Relaxed structures: Fm-3m LiF(100) on I4/mmm Sr4As2O(101)

11 cells of LiF(100) on 2 of Sr4As2O(101), with [01-2] along [1-1-1]; the film is strained by −0.3% and −4.6% in the plane and +1.9% along its normal. The learned potential PET-MAD placed the film on the substrate, for up to three pairs of terminations. DFT then relaxed up to 6 Å on each side of the interface, with the rest of the substrate held and the rest of the film rigid, and the same atoms of each slab alone.

The interface (20 As, 99 F, 99 Li, 10 O and 40 Sr atoms), relaxed in r2SCAN+rVV10:
268
Lattice="2.4194 8.5025 0 -9.6777 0 0 0 0 53.76" pbc="T T F"
Sr -7.264 6.694 6.615
Sr -2.425 6.694 6.615
O -4.843 7.312 6.798
O -0.004 7.312 6.798
Sr -7.264 0.951 7.878
Sr -2.425 0.951 7.878
As -7.258 4.037 8.503
As -2.42 4.037 8.503
Sr -4.84 6.006 8.873
Sr -0.001 6.006 8.873
As -7.262 8.32 9.592
As -2.423 8.32 9.592
Sr -4.838 2.827 10.546
Sr 0 2.827 10.546
Sr -7.259 5.56 11.297
O -4.839 5.594 11.302
Sr -2.42 5.56 11.297
O 0 5.594 11.302
Sr -4.839 8.215 12.084
Sr 0 8.215 12.084
As -7.258 2.696 12.969
As -2.419 2.696 12.969
Sr -4.839 4.819 13.599
Sr 0 4.819 13.599
As -7.258 6.942 14.23
As -2.419 6.942 14.23
Sr -4.839 1.423 15.115
Sr 0 1.423 15.115
Sr -7.258 4.131 15.919
O -4.839 4.131 15.919
Sr -2.419 4.131 15.919
O 0 4.131 15.919
Sr -4.839 6.838 16.723
Sr 0 6.838 16.723
As -7.258 1.319 17.608
As -2.419 1.319 17.608
Sr -4.839 3.442 18.238
Sr 0 3.442 18.238
As -7.258 5.566 18.868
As -2.419 5.566 18.868
Sr -4.839 0.046 19.754
Sr 0 0.046 19.754
Sr -7.258 2.754 20.558
O -4.839 2.754 20.558
Sr -2.419 2.754 20.558
O 0 2.754 20.558
Sr -4.839 5.462 21.361
Sr 0 5.462 21.361
As -4.839 8.445 22.247
As 0 8.445 22.247
Sr -4.839 2.065 22.877
Sr 0 2.065 22.877
As -7.253 4.233 23.447
As -2.412 4.235 23.445
Sr -7.251 7.258 24.405
Sr -2.411 7.258 24.373
Sr -7.256 1.371 25.185
Sr -2.405 1.374 25.19
O -4.833 1.364 25.251
O 0.011 1.365 25.251
Sr -4.834 4.13 25.792
Sr 0.032 4.117 25.823
As -4.816 7.151 26.871
As 0.052 7.162 26.912
Sr -4.842 1.01 27.661
Sr 0.015 0.979 27.71
As -7.245 3.015 27.799
As -2.407 3.012 27.765
Sr -2.405 5.888 28.336
Sr -7.212 5.883 28.454
F 2.286 8.284 30.194
Li -2.701 3.17 30.349
Li 0.301 7.949 30.293
Li -6.504 2.596 30.36
F -1.563 7.497 30.558
F -3.029 5.314 30.742
F 0.751 6.056 30.748
Li -7.953 0.246 30.772
F -6.084 0.608 30.802
Li 1.019 3.989 30.771
F -2.365 1.267 30.943
F -4.587 2.909 30.901
F -6.785 4.607 30.874
Li -4.883 4.809 30.948
F -5.278 6.804 30.941
Li -4.241 1.023 31.032
Li -0.558 1.823 30.971
F -8.361 2.103 30.973
F -0.853 3.72 30.986
Li -3.418 7.228 31.017
Li -1.098 5.602 31.07
Li -7.12 6.502 31.192
F -8.018 0.2 32.918
Li -6.15 0.664 32.908
F -4.255 0.96 32.938
Li -2.381 1.374 32.895
Li -8.293 2.163 32.889
Li -4.577 2.925 32.863
Li -0.858 3.672 32.92
F 1.028 4.112 32.947
Li -6.778 4.421 32.904
F -4.902 4.873 32.925
Li -3.031 5.193 32.947
F -1.169 5.665 32.939
F -3.344 7.186 32.918
F -0.51 1.732 32.953
F -6.443 2.545 33.008
F -2.716 3.306 33.016
Li 0.7 6.025 33.005
F -7.119 6.447 33.001
Li -5.221 6.802 32.965
Li -1.467 7.58 33.033
F 0.389 7.93 32.996
Li 2.217 8.369 33.147
Li -7.974 0.235 34.996
F -6.118 0.599 34.977
Li -4.253 1.014 34.982
F -2.377 1.37 34.995
Li -0.515 1.791 34.998
F -8.322 2.149 34.986
Li -6.444 2.545 34.964
F -4.579 2.926 35
Li -2.715 3.301 34.962
F -0.836 3.704 34.985
Li 1.037 4.075 34.965
F -6.775 4.482 34.986
Li -4.905 4.843 34.974
F -3.038 5.256 34.978
Li -1.171 5.619 35.004
F 0.698 6.018 34.998
Li -7.1 6.387 35.014
F -5.232 6.795 34.977
Li -3.368 7.181 34.985
F -1.501 7.561 34.993
Li 0.363 7.957 35.008
F 2.247 8.34 35.026
F -7.987 0.222 37.013
Li -6.117 0.608 37.013
F -4.248 0.995 37.013
Li -2.378 1.381 37.013
F -0.508 1.767 37.013
Li -8.317 2.154 37.013
F -6.447 2.54 37.013
Li -4.578 2.927 37.013
F -2.708 3.313 37.013
Li -0.838 3.7 37.013
F 1.031 4.086 37.013
Li -6.777 4.473 37.013
F -4.907 4.859 37.013
Li -3.038 5.246 37.013
F -1.168 5.632 37.013
Li 0.701 6.019 37.013
F -7.107 6.405 37.013
Li -5.237 6.792 37.013
F -3.368 7.178 37.013
Li -1.498 7.565 37.013
F 0.371 7.951 37.013
Li 2.241 8.338 37.013
Li -7.987 0.222 39.035
F -6.117 0.608 39.035
Li -4.248 0.995 39.035
F -2.378 1.381 39.035
Li -0.508 1.767 39.035
F -8.317 2.154 39.035
Li -6.447 2.54 39.035
F -4.578 2.927 39.035
Li -2.708 3.313 39.035
F -0.838 3.7 39.035
Li 1.031 4.086 39.035
F -6.777 4.473 39.035
Li -4.907 4.859 39.035
F -3.038 5.246 39.035
Li -1.168 5.632 39.035
F 0.701 6.019 39.035
Li -7.107 6.405 39.035
F -5.237 6.792 39.035
Li -3.368 7.178 39.035
F -1.498 7.565 39.035
Li 0.371 7.951 39.035
F 2.241 8.338 39.035
F -7.987 0.222 41.057
Li -6.117 0.608 41.057
F -4.248 0.995 41.057
Li -2.378 1.381 41.057
F -0.508 1.767 41.057
Li -8.317 2.154 41.057
F -6.447 2.54 41.057
Li -4.578 2.927 41.057
F -2.708 3.313 41.057
Li -0.838 3.7 41.057
F 1.031 4.086 41.057
Li -6.777 4.473 41.057
F -4.907 4.859 41.057
Li -3.038 5.246 41.057
F -1.168 5.632 41.057
Li 0.701 6.019 41.057
F -7.107 6.405 41.057
Li -5.237 6.792 41.057
F -3.368 7.178 41.057
Li -1.498 7.565 41.057
F 0.371 7.951 41.057
Li 2.241 8.338 41.057
Li -7.987 0.222 43.079
F -6.117 0.608 43.079
Li -4.248 0.995 43.079
F -2.378 1.381 43.079
Li -0.508 1.767 43.079
F -8.317 2.154 43.079
Li -6.447 2.54 43.079
F -4.578 2.927 43.079
Li -2.708 3.313 43.079
F -0.838 3.7 43.079
Li 1.031 4.086 43.079
F -6.777 4.473 43.079
Li -4.907 4.859 43.079
F -3.038 5.246 43.079
Li -1.168 5.632 43.079
F 0.701 6.019 43.079
Li -7.107 6.405 43.079
F -5.237 6.792 43.079
Li -3.368 7.178 43.079
F -1.498 7.565 43.079
Li 0.371 7.951 43.079
F 2.241 8.338 43.079
F -7.984 0.222 45.105
Li -6.115 0.609 45.111
F -4.245 0.994 45.105
Li -2.376 1.381 45.111
F -0.506 1.767 45.105
Li -8.314 2.155 45.111
F -6.445 2.54 45.105
Li -4.575 2.927 45.111
F -2.705 3.313 45.105
Li -0.836 3.7 45.111
F 1.034 4.086 45.105
Li -6.775 4.473 45.111
F -4.905 4.859 45.105
Li -3.036 5.246 45.111
F -1.166 5.632 45.105
Li 0.703 6.019 45.111
F -7.104 6.405 45.105
Li -5.235 6.792 45.111
F -3.365 7.178 45.105
Li -1.496 7.565 45.111
F 0.374 7.951 45.105
Li 2.243 8.338 45.111
Li -7.984 0.221 47.08
Li -4.245 0.993 47.08
Li -0.505 1.766 47.08
Li -6.444 2.539 47.08
Li -2.705 3.312 47.08
Li 1.034 4.085 47.08
Li -4.904 4.858 47.08
Li -1.165 5.631 47.08
Li -7.104 6.404 47.08
Li -3.365 7.177 47.08
Li 0.374 7.95 47.08
F -6.113 0.609 47.161
F -2.374 1.382 47.161
F -8.313 2.155 47.161
F -4.574 2.928 47.161
F -0.835 3.701 47.161
F -6.773 4.474 47.161
F -3.034 5.247 47.161
F 0.705 6.02 47.161
F -5.234 6.793 47.161
F -1.495 7.566 47.161
F 2.245 8.338 47.161

The strained slab of Fm-3m LiF(100) alone (99 F and 99 Li atoms), relaxed in r2SCAN+rVV10:
198
Lattice="2.4194 8.5025 0 -9.6777 0 0 0 0 30.24" pbc="T T F"
F -6.11 0.608 7.008
F -2.371 1.381 7.008
F -8.31 2.154 7.008
F -4.571 2.927 7.008
F -0.832 3.7 7.008
F -6.77 4.473 7.008
F -3.031 5.245 7.008
F 0.708 6.019 7.008
F -5.23 6.791 7.008
F -1.492 7.564 7.008
F 2.248 8.337 7.009
Li -7.979 0.221 7.068
Li -4.24 0.994 7.067
Li -0.502 1.766 7.068
Li -6.44 2.539 7.067
Li -2.701 3.311 7.067
Li 1.038 4.086 7.067
Li -4.901 4.858 7.067
Li -1.162 5.631 7.067
Li -7.1 6.403 7.067
Li -3.361 7.177 7.067
Li 0.378 7.95 7.067
Li -6.111 0.608 9.042
Li -2.372 1.379 9.046
Li -8.311 2.154 9.041
Li -4.572 2.926 9.04
Li -0.832 3.699 9.04
Li -6.771 4.472 9.041
Li -3.032 5.245 9.041
Li 0.707 6.018 9.042
Li -5.231 6.791 9.04
Li -1.493 7.564 9.04
Li 2.248 8.336 9.039
F -7.98 0.222 9.052
F -4.242 0.994 9.053
F -0.502 1.768 9.052
F -6.441 2.541 9.052
F -2.702 3.313 9.052
F 1.037 4.086 9.052
F -4.901 4.859 9.052
F -1.162 5.632 9.052
F -7.101 6.405 9.052
F -3.362 7.178 9.052
F 0.377 7.951 9.053
Li -7.982 0.221 11.076
F -6.112 0.608 11.076
Li -4.243 0.994 11.076
F -2.373 1.381 11.075
Li -0.503 1.768 11.075
F -8.311 2.154 11.076
Li -6.442 2.54 11.076
F -4.572 2.927 11.076
Li -2.704 3.314 11.075
F -0.833 3.7 11.075
Li 1.036 4.086 11.076
F -6.772 4.473 11.075
Li -4.903 4.86 11.075
F -3.033 5.246 11.075
Li -1.164 5.631 11.075
F 0.706 6.019 11.075
Li -7.102 6.406 11.075
F -5.232 6.792 11.075
Li -3.363 7.179 11.076
F -1.493 7.565 11.075
Li 0.376 7.95 11.074
F 2.246 8.338 11.075
F -7.983 0.223 13.099
Li -6.113 0.609 13.099
F -4.244 0.996 13.099
Li -2.374 1.382 13.099
F -0.504 1.768 13.099
Li -8.313 2.155 13.099
F -6.443 2.541 13.099
Li -4.574 2.928 13.099
F -2.704 3.314 13.099
Li -0.834 3.701 13.099
F 1.035 4.087 13.099
Li -6.773 4.474 13.099
F -4.904 4.86 13.099
Li -3.034 5.247 13.099
F -1.164 5.633 13.099
Li 0.705 6.02 13.099
F -7.103 6.406 13.099
Li -5.233 6.793 13.099
F -3.364 7.179 13.099
Li -1.494 7.566 13.099
F 0.375 7.952 13.099
Li 2.245 8.339 13.099
Li -7.983 0.223 15.121
F -6.113 0.609 15.121
Li -4.244 0.996 15.121
F -2.374 1.382 15.121
Li -0.504 1.768 15.121
F -8.313 2.155 15.121
Li -6.443 2.541 15.121
F -4.574 2.928 15.121
Li -2.704 3.314 15.121
F -0.834 3.701 15.121
Li 1.035 4.087 15.121
F -6.773 4.474 15.121
Li -4.904 4.86 15.121
F -3.034 5.247 15.121
Li -1.164 5.633 15.121
F 0.705 6.02 15.121
Li -7.103 6.406 15.121
F -5.233 6.793 15.121
Li -3.364 7.179 15.121
F -1.494 7.566 15.121
Li 0.375 7.952 15.121
F 2.245 8.339 15.121
F -7.983 0.223 17.143
Li -6.113 0.609 17.143
F -4.244 0.996 17.143
Li -2.374 1.382 17.143
F -0.504 1.768 17.143
Li -8.313 2.155 17.143
F -6.443 2.541 17.143
Li -4.574 2.928 17.143
F -2.704 3.314 17.143
Li -0.834 3.701 17.143
F 1.035 4.087 17.143
Li -6.773 4.474 17.143
F -4.904 4.86 17.143
Li -3.034 5.247 17.143
F -1.164 5.633 17.143
Li 0.705 6.02 17.143
F -7.103 6.406 17.143
Li -5.233 6.793 17.143
F -3.364 7.179 17.143
Li -1.494 7.566 17.143
F 0.375 7.952 17.143
Li 2.245 8.339 17.143
Li -7.983 0.223 19.165
F -6.113 0.609 19.165
Li -4.244 0.996 19.165
F -2.374 1.382 19.165
Li -0.504 1.768 19.165
F -8.313 2.155 19.165
Li -6.443 2.541 19.165
F -4.574 2.928 19.165
Li -2.704 3.314 19.165
F -0.834 3.701 19.165
Li 1.035 4.087 19.165
F -6.773 4.474 19.165
Li -4.904 4.86 19.165
F -3.034 5.247 19.165
Li -1.164 5.633 19.165
F 0.705 6.02 19.165
Li -7.103 6.406 19.165
F -5.233 6.793 19.165
Li -3.364 7.179 19.165
F -1.494 7.566 19.165
Li 0.375 7.952 19.165
F 2.245 8.339 19.165
F -7.98 0.223 21.191
Li -6.111 0.61 21.197
F -4.241 0.995 21.191
Li -2.372 1.383 21.197
F -0.502 1.768 21.191
Li -8.31 2.155 21.197
F -6.441 2.541 21.191
Li -4.571 2.928 21.197
F -2.701 3.314 21.191
Li -0.832 3.701 21.197
F 1.038 4.087 21.191
Li -6.771 4.474 21.197
F -4.901 4.86 21.191
Li -3.032 5.247 21.197
F -1.162 5.633 21.191
Li 0.708 6.02 21.197
F -7.101 6.406 21.191
Li -5.231 6.793 21.197
F -3.361 7.179 21.191
Li -1.492 7.566 21.197
F 0.378 7.952 21.191
Li 2.247 8.339 21.197
Li -7.98 0.222 23.165
F -6.109 0.61 23.246
Li -4.241 0.994 23.165
F -2.37 1.383 23.246
Li -0.501 1.767 23.165
F -8.309 2.156 23.246
Li -6.44 2.54 23.165
F -4.57 2.929 23.246
Li -2.701 3.313 23.165
F -0.831 3.702 23.246
Li 1.038 4.086 23.165
F -6.769 4.475 23.246
Li -4.901 4.859 23.165
F -3.03 5.248 23.246
Li -1.161 5.632 23.165
F 0.709 6.021 23.246
Li -7.1 6.405 23.165
F -5.23 6.794 23.246
Li -3.361 7.178 23.165
F -1.49 7.566 23.246
Li 0.378 7.951 23.165
F 2.249 8.339 23.246

The interface (20 As, 99 F, 99 Li, 10 O and 40 Sr atoms), relaxed in r2SCAN+rVV10:
268
Lattice="2.4194 8.5025 0 -9.6777 0 0 0 0 53.76" pbc="T T F"
Sr -7.275 1.093 6.677
Sr -2.436 1.093 6.677
As -7.257 3.874 7.381
As -2.419 3.874 7.381
Sr -4.838 5.827 7.387
Sr 0.001 5.827 7.387
As -7.27 8.254 8.16
As -2.431 8.254 8.16
Sr -4.842 2.753 9.318
Sr -0.003 2.753 9.318
Sr -7.259 5.53 9.94
Sr -2.421 5.53 9.94
O -4.84 5.588 9.882
O -0.002 5.588 9.882
Sr -4.842 8.13 10.702
Sr -0.003 8.13 10.702
As -7.258 2.696 11.63
As -2.419 2.696 11.63
Sr -4.839 4.819 12.26
Sr 0 4.819 12.26
As -7.258 6.942 12.89
As -2.419 6.942 12.89
Sr -4.839 1.423 13.776
Sr 0 1.423 13.776
Sr -7.258 4.131 14.58
O -4.839 4.131 14.58
Sr -2.419 4.131 14.58
O 0 4.131 14.58
Sr -4.839 6.838 15.383
Sr 0 6.838 15.383
As -7.258 1.319 16.269
As -2.419 1.319 16.269
Sr -4.839 3.442 16.899
Sr 0 3.442 16.899
As -7.258 5.566 17.529
As -2.419 5.566 17.529
Sr -4.839 0.046 18.415
Sr 0 0.046 18.415
Sr -7.258 2.754 19.218
O -4.839 2.754 19.218
Sr -2.419 2.754 19.218
O 0 2.754 19.218
Sr -4.839 5.462 20.022
Sr 0 5.462 20.022
As -4.839 8.445 20.908
As 0 8.445 20.908
Sr -4.839 2.065 21.538
Sr 0 2.065 21.538
As -7.258 4.189 22.168
As -2.419 4.189 22.168
Sr -7.258 7.172 23.054
Sr -2.419 7.172 23.054
Sr -2.424 1.342 23.846
O -0.008 1.285 23.849
Sr -7.264 1.32 23.856
O -4.841 1.307 23.855
Sr -4.857 4.053 24.572
Sr 0.012 4.058 24.614
As -4.854 7.052 25.523
As -0.01 7.057 25.573
Sr -0.056 0.835 26.257
Sr -4.815 0.879 26.27
As -7.266 2.842 26.622
As -2.427 2.837 26.685
Sr -2.458 5.894 27.232
Sr -7.21 5.833 27.339
Sr -7.288 0.213 28.345
O -7.254 8.008 28.353
O -2.487 8.02 28.374
Sr -2.438 0.098 28.515
F -6.638 5.344 30.144
Li -7.027 7.435 30.17
Li -6.286 3.374 30.289
Li -2.891 7.971 30.266
F -5.972 1.422 30.626
F -5.055 7.676 30.619
F -2.839 6.054 30.717
F 0.848 6.928 30.716
F -2.19 2.171 30.797
Li -0.3 2.64 30.795
F -8.1 3.013 30.847
F -4.444 3.775 30.781
Li -2.538 4.114 30.767
F -0.636 4.551 30.806
Li 1.258 4.941 30.81
Li -4.782 5.715 30.773
Li -4.114 1.88 30.88
F -1.182 8.454 30.878
F 0.032 0.74 30.977
Li -0.978 6.421 30.956
Li -7.802 1.131 31.087
Li -1.758 0.336 31.212
F -4.068 1.852 32.844
Li -8.103 3.048 32.843
Li -4.429 3.791 32.781
F -2.537 4.171 32.827
Li -0.65 4.54 32.842
F 1.249 4.972 32.806
F -4.757 5.72 32.756
Li -2.879 6.117 32.799
Li -5.048 7.63 32.779
Li 0.046 0.676 32.937
F -7.769 1.077 32.917
Li -5.916 1.463 32.865
Li -2.192 2.273 32.905
F -0.315 2.638 32.891
F -6.261 3.413 32.908
F -0.973 6.481 32.857
Li 0.931 6.862 32.903
F -6.909 7.246 32.925
F -3.188 8.028 32.885
Li -1.349 8.413 32.886
F -1.856 0.301 32.988
Li -6.585 5.337 32.981
Li -1.863 0.304 34.933
F 0.017 0.698 34.924
Li -7.784 1.075 34.915
F -5.921 1.466 34.908
Li -4.064 1.86 34.904
F -2.195 2.249 34.902
Li -0.315 2.63 34.899
F -8.128 3.022 34.904
Li -6.252 3.387 34.891
F -4.387 3.795 34.891
Li -2.527 4.179 34.883
F -0.65 4.561 34.884
Li 1.215 4.938 34.928
F -6.586 5.328 34.913
Li -4.713 5.72 34.919
F -2.856 6.094 34.877
Li -0.99 6.486 34.895
F 0.888 6.86 34.911
Li -6.908 7.269 34.906
F -5.046 7.637 34.911
Li -3.19 8.03 34.879
F -1.316 8.419 34.907
F -1.859 0.306 36.927
Li 0.01 0.693 36.927
F -7.798 1.079 36.927
Li -5.928 1.466 36.927
F -4.059 1.852 36.927
Li -2.189 2.239 36.927
F -0.32 2.625 36.927
Li -8.128 3.012 36.927
F -6.258 3.398 36.927
Li -4.389 3.785 36.927
F -2.519 4.171 36.927
Li -0.65 4.558 36.927
F 1.22 4.944 36.927
Li -6.588 5.331 36.927
F -4.719 5.717 36.927
Li -2.849 6.104 36.927
F -0.98 6.49 36.927
Li 0.89 6.877 36.927
F -6.918 7.263 36.927
Li -5.049 7.649 36.927
F -3.179 8.036 36.927
Li -1.31 8.422 36.927
Li -1.859 0.306 38.949
F 0.01 0.693 38.949
Li -7.798 1.079 38.949
F -5.928 1.466 38.949
Li -4.059 1.852 38.949
F -2.189 2.239 38.949
Li -0.32 2.625 38.949
F -8.128 3.012 38.949
Li -6.258 3.398 38.949
F -4.389 3.785 38.949
Li -2.519 4.171 38.949
F -0.65 4.558 38.949
Li 1.22 4.944 38.949
F -6.588 5.331 38.949
Li -4.719 5.717 38.949
F -2.849 6.104 38.949
Li -0.98 6.49 38.949
F 0.89 6.877 38.949
Li -6.918 7.263 38.949
F -5.049 7.649 38.949
Li -3.179 8.036 38.949
F -1.31 8.422 38.949
F -1.859 0.306 40.971
Li 0.01 0.693 40.971
F -7.798 1.079 40.971
Li -5.928 1.466 40.971
F -4.059 1.852 40.971
Li -2.189 2.239 40.971
F -0.32 2.625 40.971
Li -8.128 3.012 40.971
F -6.258 3.398 40.971
Li -4.389 3.785 40.971
F -2.519 4.171 40.971
Li -0.65 4.558 40.971
F 1.22 4.944 40.971
Li -6.588 5.331 40.971
F -4.719 5.717 40.971
Li -2.849 6.104 40.971
F -0.98 6.49 40.971
Li 0.89 6.877 40.971
F -6.918 7.263 40.971
Li -5.049 7.649 40.971
F -3.179 8.036 40.971
Li -1.31 8.422 40.971
Li -1.859 0.306 42.993
F 0.01 0.693 42.993
Li -7.798 1.079 42.993
F -5.928 1.466 42.993
Li -4.059 1.852 42.993
F -2.189 2.239 42.993
Li -0.32 2.625 42.993
F -8.128 3.012 42.993
Li -6.258 3.398 42.993
F -4.389 3.785 42.993
Li -2.519 4.171 42.993
F -0.65 4.558 42.993
Li 1.22 4.944 42.993
F -6.588 5.331 42.993
Li -4.719 5.717 42.993
F -2.849 6.104 42.993
Li -0.98 6.49 42.993
F 0.89 6.877 42.993
Li -6.918 7.263 42.993
F -5.049 7.649 42.993
Li -3.179 8.036 42.993
F -1.31 8.422 42.993
F -1.857 0.306 45.019
Li 0.013 0.693 45.025
F -7.795 1.079 45.019
Li -5.926 1.466 45.025
F -4.056 1.852 45.019
Li -2.187 2.239 45.025
F -0.317 2.625 45.019
Li -8.126 3.012 45.025
F -6.256 3.398 45.019
Li -4.386 3.785 45.025
F -2.517 4.171 45.019
Li -0.647 4.558 45.025
F 1.222 4.944 45.019
Li -6.586 5.331 45.025
F -4.716 5.717 45.019
Li -2.847 6.104 45.025
F -0.977 6.49 45.019
Li 0.892 6.877 45.025
F -6.916 7.263 45.019
Li -5.046 7.65 45.025
F -3.177 8.036 45.019
Li -1.307 8.423 45.025
Li -1.856 0.305 46.993
Li -7.795 1.078 46.993
Li -4.056 1.851 46.993
Li -0.317 2.624 46.993
Li -6.255 3.397 46.993
Li -2.516 4.17 46.993
Li 1.223 4.943 46.993
Li -4.716 5.716 46.993
Li -0.977 6.489 46.993
Li -6.915 7.262 46.993
Li -3.176 8.035 46.993
F 0.014 0.694 47.074
F -5.925 1.467 47.074
F -2.186 2.24 47.074
F -8.124 3.013 47.074
F -4.385 3.786 47.074
F -0.646 4.559 47.074
F -6.585 5.332 47.074
F -2.845 6.104 47.074
F 0.894 6.877 47.074
F -5.045 7.65 47.074
F -1.306 8.423 47.074
